Relaxed crystal structures

Ba3V4O13 (C2/c), relaxed in PBEsol:
{"group": "C2/c", "cell": {"a": 15.772, "b": 8.808, "c": 10.198, "beta": 110.35}, "sites": [["Ba", "4e", 0, 0.0951, 0.25], ["Ba", "8f", 0.2017, 0.1744, 0.6871], ["V", "8f", 0.0894, 0.1945, -0.0037], ["V", "8f", 0.11, 0.4724, 0.3622], ["O", "4e", 0, 0.4141, 0.25], ["O", "8f", 0.021, 0.1569, 0.5436], ["O", "8f", 0.1065, 0.3967, -0.0109], ["O", "8f", 0.1286, 0.0993, 0.8856], ["O", "8f", 0.1438, 0.1384, 0.1627], ["O", "8f", 0.1629, 0.3148, 0.4348], ["O", "8f", 0.1675, 0.4559, 0.769]]}

GeV3O9 (I4cm), relaxed in r2SCAN+U:
{"group": "I4cm", "cell": {"a": 9.093, "c": 9.487}, "sites": [["Ge", "4b", 0.5, 0, 0], ["V", "4a", 0, 0, 0.1944], ["V", "8c", 0.1922, 0.6922, 0.2505], ["O", "4a", 0, 0, 0.0278], ["O", "8c", 0.1119, 0.6119, 0.1021], ["O", "8c", 0.1129, 0.6129, 0.4012], ["O", "16d", 0.1263, 0.1669, 0.2486]]}
